Relaxed surfaces of BaAuSn3 (I4mm)

Miller indices refer to the conventional cell with roughly a = 5.0 Å, c = 11.1 Å. A slab's termination, or an adsorbate's site, needn't be the most stable one. Unless it was free, the lattice is the bulk crystal's, which may come from another functional.

A (100) slab (4 Au, 4 Ba and 12 Sn atoms), relaxed in r2SCAN:
20
Lattice="5.0582 0 0 0 11.1751 0 0 0 23.3873" pbc="T T F"
Sn 2.529 8.442 7.728
Sn 0 6.778 7.849
Sn 2.529 2.869 7.956
Ba 0 11.153 8.075
Au 0 4.078 8.245
Sn 2.529 1.075 10.416
Ba 2.529 5.579 10.432
Sn 0 8.332 10.381
Au 2.529 9.515 10.365
Sn 0 2.7 10.536
Sn 2.529 8.288 12.851
Sn 2.529 2.744 13.006
Au 0 3.928 13.022
Sn 0 6.663 12.971
Ba 0 11.167 12.955
Au 2.529 9.666 15.142
Ba 2.529 5.565 15.313
Sn 0 8.456 15.432
Sn 2.529 1.19 15.538
Sn 0 2.855 15.66

A (100) slab with O added as an adsorbate (8 Au, 8 Ba, 1 O and 24 Sn atoms), relaxed in r2SCAN with the first 20 atoms held:
41
Lattice="10.1164 0 0 0 11.1751 0 0 0 23.3873" pbc="T T F"
Sn 2.529 8.442 6.478
Sn 7.587 8.442 6.478
Sn 0 6.778 6.599
Sn 5.058 6.778 6.599
Sn 2.529 2.869 6.706
Sn 7.587 2.869 6.706
Ba 0 11.153 6.825
Ba 5.058 11.153 6.825
Au 0 4.078 6.995
Au 5.058 4.078 6.995
Sn 0 8.332 9.131
Sn 5.058 8.332 9.131
Au 2.529 9.515 9.115
Au 7.587 9.515 9.115
Sn 2.529 1.075 9.166
Sn 7.587 1.075 9.166
Ba 2.529 5.579 9.182
Ba 7.587 5.579 9.182
Sn 0 2.7 9.286
Sn 5.058 2.7 9.286
Ba 5.058 0 11.647
Sn 2.56 8.245 11.609
Sn 7.556 8.245 11.609
Ba 0 11.127 11.603
Au 0 3.958 11.699
Sn 0 6.702 11.715
Sn 2.535 2.771 11.765
Sn 7.581 2.771 11.765
Au 5.058 3.934 11.761
Sn 5.058 6.643 11.855
Au 2.524 9.73 13.841
Au 7.593 9.73 13.841
Sn 0 2.625 14.236
Sn 5.058 8.52 14.199
Sn 0 8.556 14.167
Sn 2.706 1.208 14.339
Sn 7.411 1.208 14.339
Ba 2.158 5.535 14.343
Ba 7.959 5.535 14.343
Sn 5.058 3.008 14.432
O 0 4.473 15.059

A (100) slab with O added as an adsorbate (8 Au, 8 Ba, 1 O and 24 Sn atoms), relaxed in r2SCAN with the first 20 atoms held:
41
Lattice="10.1164 0 0 0 11.1751 0 0 0 23.3873" pbc="T T F"
Sn 2.529 8.442 6.478
Sn 7.587 8.442 6.478
Sn 0 6.778 6.599
Sn 5.058 6.778 6.599
Sn 2.529 2.869 6.706
Sn 7.587 2.869 6.706
Ba 0 11.153 6.825
Ba 5.058 11.153 6.825
Au 0 4.078 6.995
Au 5.058 4.078 6.995
Sn 0 8.332 9.131
Sn 5.058 8.332 9.131
Au 2.529 9.515 9.115
Au 7.587 9.515 9.115
Sn 2.529 1.075 9.166
Sn 7.587 1.075 9.166
Ba 2.529 5.579 9.182
Ba 7.587 5.579 9.182
Sn 0 2.7 9.286
Sn 5.058 2.7 9.286
Sn 0 6.716 11.579
Sn 2.559 8.244 11.603
Sn 7.557 8.244 11.603
Ba 0 11.11 11.664
Ba 5.058 11.128 11.69
Sn 2.526 2.773 11.764
Sn 7.59 2.773 11.764
Au 5.058 3.912 11.751
Au 0 3.97 11.781
Sn 5.058 6.626 11.832
Au 2.624 9.636 13.914
Au 7.492 9.636 13.914
Sn 2.568 1.16 14.255
Sn 7.549 1.16 14.255
Sn 0 2.698 14.339
Ba 2.162 5.664 14.329
Ba 7.954 5.664 14.329
Sn 5.058 8.355 14.258
Sn 0 8.629 14.255
Sn 5.058 2.88 14.364
O 0 6.733 14.974

A (100) slab (8 Au, 8 Ba and 24 Sn atoms), relaxed in r2SCAN with the first 20 atoms held:
40
Lattice="10.1164 0 0 0 11.1751 0 0 0 23.3873" pbc="T T F"
Sn 2.529 8.442 6.478
Sn 7.587 8.442 6.478
Sn 0 6.778 6.599
Sn 5.058 6.778 6.599
Sn 2.529 2.869 6.706
Sn 7.587 2.869 6.706
Ba 0 11.153 6.825
Ba 5.058 11.153 6.825
Au 0 4.078 6.995
Au 5.058 4.078 6.995
Sn 0 8.332 9.131
Sn 5.058 8.332 9.131
Au 2.529 9.515 9.115
Au 7.587 9.515 9.115
Sn 2.529 1.075 9.166
Sn 7.587 1.075 9.166
Ba 2.529 5.579 9.182
Ba 7.587 5.579 9.182
Sn 0 2.7 9.286
Sn 5.058 2.7 9.286
Sn 2.534 8.27 11.591
Sn 7.582 8.27 11.591
Sn 2.529 2.747 11.75
Sn 7.588 2.747 11.75
Sn 0 6.676 11.731
Sn 5.058 6.673 11.732
Ba 0 11.159 11.687
Ba 5.058 11.163 11.683
Au 0 3.94 11.767
Au 5.058 3.939 11.766
Au 2.525 9.659 13.878
Au 7.592 9.659 13.878
Ba 2.529 5.569 14.053
Ba 7.588 5.569 14.053
Sn 0 8.46 14.196
Sn 5.058 8.464 14.188
Sn 2.528 1.184 14.286
Sn 7.588 1.184 14.286
Sn 0 2.833 14.388
Sn 5.058 2.829 14.383
